Relaxed crystal structures

CoSbSe (P213), relaxed in r2SCAN:
{"group": "P2_13", "cell": {"a": 6.006}, "sites": [["Co", "4a", 0.2583, 0.2583, 0.2583], ["Sb", "4a", 0.6218, 0.6218, 0.6218], ["Se", "4a", 0.8751, 0.8751, 0.8751]]}

CoSbTe (P213), relaxed in r2SCAN:
{"group": "P2_13", "cell": {"a": 6.249}, "sites": [["Co", "4a", 0.2502, 0.2502, 0.2502], ["Sb", "4a", 0.6192, 0.6192, 0.6192], ["Te", "4a", 0.8797, 0.8797, 0.8797]]}

CoSbS (Pbca), relaxed in r2SCAN:
{"group": "Pbca", "cell": {"a": 5.822, "b": 5.947, "c": 11.643}, "sites": [["Co", "8c", 0.0138, 0.166, 0.3845], ["Sb", "8c", 0.1195, 0.0499, 0.1799], ["S", "8c", 0.8681, 0.3117, 0.0652]]}

CoAsS (Pbca), relaxed in r2SCAN:
{"group": "Pbca", "cell": {"a": 5.553, "b": 5.635, "c": 11.129}, "sites": [["Co", "8c", 0.0046, 0.1701, 0.3772], ["As", "8c", 0.119, 0.054, 0.1812], ["S", "8c", 0.8754, 0.3024, 0.0694]]}

CoSbSe (Pbca), relaxed in r2SCAN:
{"group": "Pbca", "cell": {"a": 5.995, "b": 6.107, "c": 11.997}, "sites": [["Co", "8c", 0.0054, 0.165, 0.3781], ["Sb", "8c", 0.124, 0.0422, 0.1836], ["Se", "8c", 0.8654, 0.3091, 0.0656]]}

CoAsTe (P213), relaxed in r2SCAN:
{"group": "P2_13", "cell": {"a": 5.989}, "sites": [["Co", "4a", 0.2395, 0.2395, 0.2395], ["As", "4a", 0.6243, 0.6243, 0.6243], ["Te", "4a", 0.8763, 0.8763, 0.8763]]}

RhSbTe (P213), relaxed in r2SCAN:
{"group": "P2_13", "cell": {"a": 6.448}, "sites": [["Rh", "4a", 0.2479, 0.2479, 0.2479], ["Sb", "4a", 0.6234, 0.6234, 0.6234], ["Te", "4a", 0.8762, 0.8762, 0.8762]]}

CoSbS (Pca21), relaxed in r2SCAN:
{"group": "Pca2_1", "cell": {"a": 5.845, "b": 5.83, "c": 5.847}, "sites": [["Co", "4a", 0.9852, 0.274, 0], ["Sb", "4a", 0.6222, 0.8677, 0.6186], ["S", "4a", 0.3764, 0.6213, 0.3723]]}

CoSbTe (Pca21), relaxed in r2SCAN:
{"group": "Pca2_1", "cell": {"a": 6.249, "b": 6.257, "c": 6.246}, "sites": [["Co", "4a", 1.0001, 0.25, 0], ["Sb", "4a", 0.6328, 0.8836, 0.6325], ["Te", "4a", 0.3726, 0.6229, 0.3721]]}

CoAsS (Pmn21), relaxed in r2SCAN:
{"group": "Pmn2_1", "cell": {"a": 3.467, "b": 4.585, "c": 5.546}, "sites": [["Co", "2a", 0, 0.2388, 0], ["As", "2a", 0, 0.4585, 0.3758], ["S", "2a", 0, 0.0513, 0.6258]]}

CoSbSe (Pca21), relaxed in r2SCAN:
{"group": "Pca2_1", "cell": {"a": 6.011, "b": 6.006, "c": 6.008}, "sites": [["Co", "4a", 0.9932, 0.2618, 0], ["Sb", "4a", 0.6261, 0.8746, 0.6246], ["Se", "4a", 0.3739, 0.6223, 0.3725]]}
